Relaxed surfaces of CeZr5C4N2 (P21/m)

Miller indices refer to the conventional cell with roughly a = 6.7 Å, b = 3.3 Å, c = 14.2 Å, beta = 90.2°. A slab's termination, or an adsorbate's site, needn't be the most stable one. Unless it was free, the lattice is the bulk crystal's, which may come from another functional.

A (001) slab (8 C, 2 Ce, 4 N and 10 Zr atoms), relaxed in PBEsol:
24
Lattice="3.3063 0 0 0 6.6672 0 0 0 27.4207" pbc="T T F"
Ce 0.827 0.895 7.766
N 2.48 2.678 7.917
N 2.48 5.779 7.918
Zr 0.827 4.228 8.061
C 0.827 0.894 10.14
C 0.827 4.228 10.193
Zr 2.48 2.551 10.265
Zr 2.48 5.905 10.265
C 2.48 2.56 12.532
C 2.48 5.897 12.536
Zr 0.827 0.895 12.566
Zr 0.827 4.227 12.563
C 0.827 0.893 14.884
Zr 2.48 2.562 14.858
C 0.827 4.23 14.889
Zr 2.48 5.894 14.855
Zr 0.827 0.884 17.156
C 2.48 2.561 17.228
Zr 0.827 4.238 17.156
C 2.48 5.895 17.28
Zr 2.48 2.561 19.36
N 0.827 1.01 19.502
N 0.827 4.111 19.503
Ce 2.48 5.894 19.655

A (210) slab (40 C, 10 Ce, 20 N and 50 Zr atoms), relaxed in PBEsol:
120
Lattice="9.3903 0 0 -0.0866 14.1701 0 0 0 25.2121" pbc="T T F"
Ce 9.283 12.948 7.746
Ce 2.374 1.196 7.752
N 4.717 1.18 7.949
N 9.247 1.252 7.881
C 6.993 3.549 7.914
C 2.318 3.568 7.919
C -0.037 5.908 7.937
C 4.661 5.909 7.94
C -0.05 10.604 7.94
N 6.883 13.015 7.935
Zr 6.951 1.306 8.001
Zr 4.675 3.642 8.029
Zr 9.33 3.629 8.021
Zr 2.313 5.938 8.027
Zr 7.01 5.936 8.031
Zr -0.035 8.242 8.039
Zr 4.656 8.24 8.045
C 2.313 8.268 7.952
C 7.001 8.273 7.95
C 4.648 10.639 7.967
N 2.376 12.906 7.968
Zr 6.968 10.527 8.065
Zr 2.329 10.557 8.062
Zr 4.635 12.889 8.057
N 6.917 1.296 10.089
N 4.553 13.007 10.147
N 2.393 1.157 10.214
Zr 4.634 1.267 10.231
C 4.658 3.556 10.216
C 9.364 3.58 10.218
C 2.32 5.9 10.243
C 7.015 5.91 10.244
Ce 0.002 1.161 10.258
Zr 2.324 3.601 10.262
Zr 7.004 3.621 10.277
Zr -0.024 5.93 10.294
Zr 4.665 5.919 10.294
Zr 2.316 8.235 10.305
Zr 7.017 8.225 10.309
C -0.028 8.25 10.254
C 4.664 8.254 10.257
Zr 4.65 10.532 10.319
Zr -0.021 10.563 10.296
C 2.313 10.616 10.252
C 7.007 10.572 10.258
N 0.033 12.881 10.265
Zr 2.274 12.923 10.256
Ce 6.998 12.983 10.313
N 4.586 1.284 12.458
N 2.24 12.99 12.512
Ce 7.052 1.141 12.597
Zr 2.336 1.227 12.573
C 2.326 3.519 12.585
Zr 0.003 3.579 12.603
Zr 4.663 3.582 12.571
C 7.035 3.553 12.585
C -0.011 5.88 12.602
Zr 2.331 5.895 12.599
C 4.678 5.892 12.599
Zr 7.032 5.911 12.602
Zr -0.013 8.233 12.613
C 2.33 8.247 12.61
Zr 4.677 8.216 12.61
C 7.031 8.236 12.613
Zr 2.316 10.548 12.61
Zr 7.046 10.546 12.641
C -0.008 10.608 12.627
C 4.674 10.575 12.627
Zr -0.017 12.9 12.639
Ce 4.657 12.987 12.615
N 0.079 1.137 12.7
N 7.123 12.844 12.755
Ce 4.711 1.145 14.899
N 2.286 1.246 14.947
Zr 2.34 3.565 14.916
Zr 7.059 3.596 14.893
Zr 0.003 5.892 14.907
Zr 4.692 5.902 14.903
Zr 2.342 8.198 14.918
Zr 7.044 8.208 14.918
Zr -0.005 10.526 14.95
Zr 4.705 10.507 14.935
Zr 0.045 1.204 14.956
C 0.006 3.511 14.96
C 4.702 3.555 14.955
C 2.347 5.877 14.958
C 7.045 5.873 14.955
C -0.001 8.228 14.969
C 4.694 8.217 14.968
C 2.345 10.547 14.994
C 7.052 10.571 14.996
Zr 7.075 12.861 14.981
N -0.074 12.97 14.998
Ce 2.317 12.966 14.954
N 7.156 1.12 15.065
N 4.793 12.832 15.123
Zr 4.742 3.6 17.147
Zr 7.074 1.239 17.155
N 9.334 1.221 17.244
C 7.061 3.489 17.245
Zr -0.011 3.57 17.15
Zr 2.354 5.886 17.173
Zr 7.053 5.887 17.167
Zr 0.006 8.19 17.185
Zr 4.7 8.191 17.181
Zr 2.379 10.498 17.191
Zr 7.034 10.485 17.183
Zr 4.758 12.821 17.211
N 4.827 1.112 17.277
C 2.369 3.524 17.272
C 0.006 5.86 17.26
C 4.708 5.854 17.262
C 2.355 8.219 17.275
C 7.048 8.218 17.272
C 0.001 10.559 17.293
C 4.716 10.578 17.299
N 2.462 12.876 17.331
N 6.992 12.947 17.263
Ce 2.426 1.179 17.466
Ce -0.055 12.931 17.46

A (211) slab (40 C, 10 Ce, 20 N and 50 Zr atoms), relaxed in PBEsol:
120
Lattice="9.3903 0 0 2.2416 14.3773 0 0 0 26.963" pbc="T T F"
Ce 4.706 1.945 7.695
N 2.128 2.095 7.898
N 7.017 2.081 7.946
Zr 9.284 2.164 7.934
C 4.641 4.132 8.266
C 9.314 4.209 8.285
Zr 2.283 4.225 8.397
Zr 6.977 4.247 8.421
C 2.292 6.48 8.699
C 6.983 6.491 8.702
Zr 4.642 6.484 8.79
Zr 9.336 6.495 8.795
C 4.643 8.748 9.115
C 9.333 8.774 9.113
Zr 2.296 8.729 9.195
Zr 6.989 8.734 9.203
C 2.29 11.039 9.487
C 6.982 11.069 9.514
Zr 4.671 10.976 9.612
Zr 9.298 10.975 9.604
Ce 2.261 13.314 9.707
N 9.241 1.52 9.929
N 4.709 13.221 9.924
N 9.219 13.354 9.867
Ce 2.322 1.288 10.027
N 4.728 1.331 10.03
Zr 6.966 13.239 9.961
Zr 6.967 1.437 10.078
C 2.303 3.739 10.54
C 6.981 3.732 10.548
Zr 4.644 3.77 10.598
Zr 9.332 3.807 10.626
C 4.647 6.042 10.961
Zr 2.306 6.069 11.02
Zr 6.99 6.065 11.024
C 9.343 6.06 10.965
Zr 4.648 8.334 11.427
Zr 9.347 8.331 11.427
C 2.302 8.354 11.377
C 6.996 8.363 11.383
Zr 2.313 10.622 11.825
Zr 6.987 10.597 11.837
C 4.651 10.675 11.788
C 9.341 10.654 11.776
N 6.897 13.054 12.065
N 2.377 12.89 12.163
Zr 4.617 12.946 12.171
Ce 9.333 13.037 12.201
N 6.911 1.112 12.331
Ce 9.381 0.95 12.438
N 2.395 0.925 12.527
Zr 4.658 1.037 12.464
C 4.65 3.296 12.844
Zr 6.987 3.354 12.843
Zr 2.326 3.347 12.861
C 9.359 3.327 12.854
C 2.316 5.624 13.27
Zr 4.658 5.637 13.274
C 7.005 5.634 13.274
Zr 9.358 5.656 13.279
Zr 2.318 7.945 13.689
Zr 7.007 7.927 13.684
C 9.361 7.949 13.689
C 4.66 7.959 13.693
Zr 4.649 10.235 14.102
Zr 9.379 10.229 14.12
C 2.326 10.287 14.119
C 7.007 10.256 14.109
N 4.58 12.658 14.435
Zr 2.317 12.546 14.499
Ce 6.984 12.633 14.525
N 9.454 12.471 14.632
Ce 7.032 0.546 14.762
Zr 2.358 0.637 14.791
N 4.598 0.693 14.8
N 9.469 0.528 14.898
Zr 4.662 2.96 15.138
Zr 9.379 2.986 15.126
C 2.325 2.908 15.175
C 7.025 2.929 15.187
Zr 2.328 5.249 15.536
Zr 7.018 5.252 15.536
C 4.673 5.228 15.586
C 9.37 5.22 15.58
Zr 4.669 7.514 15.943
Zr 9.376 7.518 15.939
C 2.328 7.541 16.002
C 7.022 7.523 15.998
Zr 7.034 9.775 16.337
Zr 2.332 9.813 16.365
C 4.672 9.844 16.422
C 9.385 9.85 16.415
Zr 9.399 12.145 16.885
N 2.248 12.252 16.933
Ce 4.654 12.294 16.936
Zr 9.4 0.344 17.002
N 2.266 0.362 17.038
N 7.125 12.063 17.034
N 7.147 0.229 17.096
Ce 4.714 0.269 17.256
C 9.384 2.514 17.449
Zr 2.305 2.607 17.351
Zr 7.067 2.607 17.359
C 4.685 2.543 17.476
C 2.333 4.835 17.848
C 7.033 4.809 17.85
Zr 9.377 4.848 17.76
Zr 4.679 4.854 17.768
Zr 2.333 7.099 18.173
Zr 7.03 7.088 18.168
C 4.683 7.103 18.264
C 9.382 7.092 18.261
Zr 9.389 9.336 18.541
Zr 4.692 9.358 18.566
C 7.051 9.373 18.678
C 2.334 9.45 18.697
Zr 7.081 11.419 19.029
N 9.348 11.502 19.017
N 4.848 11.488 19.065
Ce 2.269 11.638 19.268

A (21-1) slab (40 C, 10 Ce, 20 N and 50 Zr atoms), relaxed in PBEsol:
120
Lattice="9.3903 0 0 -2.4149 14.3492 0 0 0 26.8937" pbc="T T F"
Ce 0.015 12.382 7.693
Zr 4.596 12.249 7.917
N 2.352 12.301 7.945
N 6.846 12.275 7.885
C -0.032 10.226 8.235
C 4.634 10.193 8.286
Zr 2.314 10.136 8.411
Zr 6.981 10.149 8.383
C 2.311 7.895 8.674
C 7.004 7.898 8.663
Zr -0.038 7.899 8.757
Zr 4.661 7.887 8.766
C -0.035 5.633 9.055
C 4.66 5.614 9.064
Zr 7.007 5.649 9.145
Zr 2.313 5.651 9.145
C 2.317 3.344 9.433
C 6.989 3.323 9.417
Zr -0.064 3.408 9.523
Zr 4.674 3.406 9.537
Ce 2.357 1.043 9.65
N 4.721 1.045 9.844
N -0.151 1.169 9.771
Zr 6.964 1.184 9.853
N 4.554 12.981 9.896
Ce 6.97 13.06 10.008
N 0.056 12.911 10.059
Zr 2.304 12.943 10.071
C 2.316 10.642 10.544
C 7.008 10.622 10.528
Zr 4.656 10.55 10.623
Zr -0.026 10.607 10.587
C -0.029 8.317 10.931
C 4.666 8.308 10.938
Zr 2.314 8.294 10.998
Zr 7.02 8.297 10.992
C 2.321 5.994 11.334
C 7.015 6.011 11.329
Zr -0.024 6.037 11.374
Zr 4.666 6.018 11.383
C -0.026 3.717 11.706
C 4.658 3.682 11.711
Zr 2.327 3.735 11.756
Zr 7.002 3.764 11.76
N 6.921 1.452 11.944
Ce 0.003 1.339 12.136
N 2.401 1.332 12.086
Zr 4.639 1.413 12.076
N 2.235 13.38 12.332
Zr -0.019 13.321 12.443
Ce 4.658 13.378 12.447
N 7.114 13.291 12.575
Zr 2.314 10.979 12.847
C -0.011 11.058 12.84
C 4.676 11.008 12.859
Zr 7.048 11.003 12.857
Zr -0.014 8.703 13.248
C 2.329 8.71 13.248
C 7.031 8.708 13.246
Zr 4.679 8.678 13.256
C -0.01 6.38 13.645
Zr 2.333 6.386 13.645
C 4.678 6.381 13.648
Zr 7.03 6.411 13.638
Zr 0.005 4.11 14.046
Zr 4.662 4.086 14.036
C 7.033 4.082 14.035
C 2.33 4.032 14.053
N 4.595 1.798 14.319
Ce 7.051 1.712 14.447
Zr 2.338 1.768 14.45
N 0.084 1.709 14.561
Zr 7.07 13.676 14.818
N -0.082 13.758 14.808
Ce 2.316 13.75 14.758
N 4.789 13.637 14.95
Zr 4.707 11.325 15.134
Zr -0.008 11.354 15.138
C 2.345 11.372 15.188
C 7.052 11.407 15.182
Zr 2.343 9.053 15.519
Zr 7.043 9.071 15.511
C -0.002 9.095 15.56
C 4.694 9.079 15.565
Zr 0.005 6.795 15.895
Zr 4.689 6.793 15.902
C 2.348 6.772 15.962
C 7.043 6.781 15.955
C 0.003 4.447 16.35
Zr 2.345 4.482 16.307
Zr 7.053 4.54 16.271
C 4.701 4.467 16.365
Zr 0.015 2.146 16.822
N 2.263 2.179 16.835
Ce 4.739 2.029 16.886
N 7.156 2.109 16.998
Zr 4.745 13.905 17.04
N 6.988 14.044 17.05
N 2.47 13.92 17.123
Ce -0.038 14.046 17.244
Zr 2.383 11.682 17.37
Zr 7.035 11.683 17.357
C 0.002 11.746 17.461
C 4.72 11.766 17.476
Zr 0.006 9.439 17.749
Zr 4.702 9.44 17.749
C 2.354 9.456 17.839
C 7.049 9.475 17.83
Zr 2.357 7.19 18.137
Zr 7.049 7.202 18.128
C 0.008 7.194 18.22
C 4.706 7.191 18.231
Zr 4.728 4.94 18.511
Zr 0.005 4.953 18.483
C 7.075 4.896 18.608
C 2.351 4.863 18.659
N -0.033 2.788 18.948
N 4.863 2.815 19.009
Zr 7.113 2.84 18.976
Ce 2.304 2.707 19.2

A (212) slab (40 C, 10 Ce, 20 N and 50 Zr atoms), relaxed in PBEsol:
120
Lattice="9.3903 0 0 4.5698 14.9547 0 0 0 28.3402" pbc="T T F"
Ce 7.043 3.256 7.744
N 4.471 3.317 7.958
N 9.358 3.344 7.995
Zr 2.206 3.408 7.988
C 2.257 5.404 8.605
C 6.973 5.359 8.573
Zr 4.61 5.398 8.73
Zr 9.314 5.467 8.734
C 4.622 7.562 9.405
C 9.316 7.59 9.411
Zr 6.965 7.569 9.497
Zr 11.673 7.575 9.502
Ce 4.637 2.272 9.9
N 7.062 2.469 9.949
N 2.171 2.551 9.866
Zr 9.296 2.608 10.046
C 6.973 9.747 10.171
C 11.663 9.77 10.178
Zr 4.626 9.71 10.255
Zr 9.32 9.722 10.266
C 4.631 4.535 10.765
Zr 6.956 4.616 10.847
C 9.313 4.616 10.789
Zr 2.288 4.641 10.88
C 4.621 11.924 10.92
Zr 7.005 11.856 11.032
Zr 11.629 11.854 11.027
C 9.315 11.954 10.953
Ce 4.586 14.14 11.473
C 2.284 6.793 11.57
Zr 4.635 6.793 11.628
C 6.975 6.785 11.565
Zr 9.319 6.805 11.632
N 11.557 14.165 11.644
N 7.049 14.023 11.664
Zr 9.303 14.021 11.758
N 9.241 1.625 12.049
Ce 2.318 1.426 12.112
N 4.731 1.42 12.24
Zr 6.989 1.549 12.186
C 4.633 8.985 12.35
Zr 6.977 8.97 12.4
C 9.325 9.003 12.362
Zr 11.677 8.959 12.397
C 6.98 3.738 12.973
C 2.297 3.757 12.977
Zr 4.65 3.787 13.003
Zr 9.321 3.824 13.006
C 6.981 11.207 13.131
C 11.672 11.182 13.117
Zr 9.316 11.136 13.179
Zr 4.644 11.15 13.161
Zr 2.299 6.013 13.791
C 4.644 5.98 13.772
Zr 6.983 6.004 13.785
C 9.334 5.993 13.779
N 9.233 13.499 13.809
N 4.706 13.33 13.863
Zr 6.944 13.378 13.863
Ce 11.665 13.46 13.932
Ce 9.357 0.744 14.408
N 2.399 0.705 14.531
Zr 4.688 0.826 14.478
N 6.926 0.874 14.477
Zr 9.332 8.191 14.549
Zr 4.649 8.201 14.555
C 6.988 8.225 14.568
C 11.688 8.211 14.561
C 4.651 2.997 15.209
C 9.35 3.022 15.223
Zr 2.316 3.068 15.161
Zr 6.988 3.054 15.179
Zr 6.981 10.417 15.337
Zr 11.702 10.38 15.334
C 9.335 10.447 15.363
C 4.652 10.466 15.367
Zr 4.655 5.234 15.94
Zr 9.345 5.245 15.943
C 2.307 5.201 15.979
C 6.999 5.219 15.991
N 6.901 12.785 16.101
Zr 4.643 12.655 16.154
Ce 9.314 12.778 16.228
N 11.782 12.579 16.291
Zr 2.328 0.183 16.582
N 0.075 0.039 16.696
N 4.583 0.181 16.676
Zr 2.313 7.399 16.708
Zr 6.997 7.411 16.712
C 4.657 7.419 16.775
C 9.347 7.411 16.77
Ce 7.045 0.064 16.867
Zr 4.627 2.348 17.308
Zr 9.394 2.35 17.313
C 2.316 2.25 17.387
C 7.011 2.28 17.42
Zr 4.676 9.589 17.493
Zr 9.344 9.564 17.46
C 11.709 9.588 17.551
C 7.001 9.669 17.576
Zr 2.312 4.482 18.074
Zr 7.006 4.494 18.086
C 9.359 4.434 18.163
C 4.659 4.457 18.169
Zr 11.726 11.596 18.294
N 4.57 11.736 18.391
Ce 6.995 11.933 18.44
N 9.461 11.653 18.474
Zr 4.667 6.635 18.843
Zr 9.349 6.629 18.838
C 2.316 6.614 18.93
C 7.009 6.642 18.935
Zr 11.708 8.737 19.606
Zr 7.022 8.806 19.611
C 9.375 8.8 19.735
C 4.659 8.845 19.768
N 11.665 10.86 20.346
Zr 9.426 10.797 20.352
N 7.161 10.887 20.383
Ce 4.588 10.948 20.596

A (21-2) slab (40 C, 10 Ce, 20 N and 50 Zr atoms), relaxed in PBEsol:
120
Lattice="9.3903 0 0 4.6472 14.9006 0 0 0 28.3404" pbc="T T F"
Ce 7.089 12.435 7.77
N 9.411 12.35 8.021
Zr 11.653 12.276 8.011
N 4.526 12.359 7.978
C 7.03 10.326 8.58
C 11.7 10.276 8.615
Zr 9.368 10.222 8.744
Zr 4.664 10.276 8.738
C 4.678 8.112 9.395
C 9.373 8.096 9.409
Zr 7.018 8.114 9.487
Zr 11.73 8.102 9.5
N 11.617 13.113 9.895
Ce 4.687 13.36 9.948
N 7.121 13.209 9.988
C 7.027 5.932 10.146
Zr 9.347 13.092 10.057
C 2.334 5.908 10.159
Zr 4.678 5.962 10.241
Zr 9.379 5.958 10.237
C 4.687 11.119 10.778
C 9.368 11.066 10.805
C 4.664 3.73 10.888
C 9.381 3.75 10.908
Zr 11.726 11.022 10.898
Zr 7.023 11.054 10.862
Zr 2.352 3.814 11.003
Zr 6.994 3.824 10.976
Ce 9.423 1.52 11.49
N 6.918 1.644 11.563
Zr 4.689 8.872 11.628
C 7.031 8.883 11.562
Zr 9.38 8.857 11.633
C 11.732 8.864 11.574
N 2.398 1.544 11.662
Zr 4.633 1.677 11.659
N 9.294 14.169 12.037
Ce 11.688 14.198 12.133
Zr 7.068 14.109 12.204
C 4.687 6.676 12.337
C 9.385 6.656 12.344
N 4.796 14.108 12.32
Zr 2.341 6.684 12.391
Zr 7.036 6.707 12.376
Zr 9.382 11.808 13.039
Zr 4.713 11.869 13.023
C 7.052 11.92 12.997
C 11.735 11.88 13.008
C 2.334 4.441 13.105
Zr 4.674 4.525 13.142
C 7.035 4.488 13.076
Zr 9.393 4.502 13.131
N 4.598 2.277 13.695
N 9.468 2.193 13.846
Zr 2.317 2.266 13.85
Zr 7.043 9.646 13.792
Zr 11.744 9.624 13.8
C 4.701 9.661 13.78
C 9.392 9.652 13.786
Ce 7.063 2.224 13.878
Zr 9.4 7.433 14.549
Zr 4.699 7.455 14.541
Zr 4.736 14.813 14.491
N 6.975 14.886 14.494
Ce 9.38 14.855 14.463
C 2.351 7.418 14.561
C 7.051 7.427 14.554
N 11.845 14.802 14.645
C 4.719 12.638 15.236
Zr 7.05 12.576 15.209
Zr 11.769 12.554 15.198
Zr 2.34 5.21 15.318
C 4.708 5.199 15.332
C 9.391 5.159 15.344
Zr 7.061 5.271 15.301
C 9.408 12.591 15.264
Zr 4.711 10.395 15.95
N 2.257 2.971 16.02
C 7.058 10.423 15.996
Zr 9.407 10.372 15.965
C 11.756 10.403 16.003
Zr 9.375 2.97 16.137
Ce 4.755 2.881 16.207
N 7.149 2.91 16.303
Zr 7.163 0.501 16.681
N 9.398 0.634 16.679
Zr 7.063 8.222 16.707
Zr 11.754 8.207 16.713
N 4.878 0.534 16.778
Ce 2.373 0.659 16.85
C 4.711 8.215 16.767
C 9.412 8.196 16.778
Zr 4.701 13.265 17.338
Zr 4.717 6.057 17.442
C 7.062 13.329 17.433
Zr 9.449 13.255 17.364
C 7.075 6.013 17.536
Zr 9.42 6.025 17.478
C 11.779 13.349 17.452
C 2.366 5.96 17.563
Zr 7.064 11.121 18.103
Zr 11.765 11.117 18.099
C 9.416 11.147 18.195
C 4.718 11.171 18.181
Zr 7.096 3.987 18.283
Ce 2.366 3.719 18.392
N 9.322 3.87 18.352
N 4.826 3.966 18.446
Zr 4.713 8.977 18.84
C 7.07 8.983 18.932
Zr 9.425 8.965 18.853
C 11.765 8.967 18.946
Zr 2.389 6.803 19.603
Zr 7.075 6.857 19.597
C 4.743 6.802 19.726
C 9.413 6.753 19.76
N 7.032 4.729 20.32
Zr 4.79 4.803 20.329
N 2.526 4.72 20.363
Ce 9.354 4.644 20.571
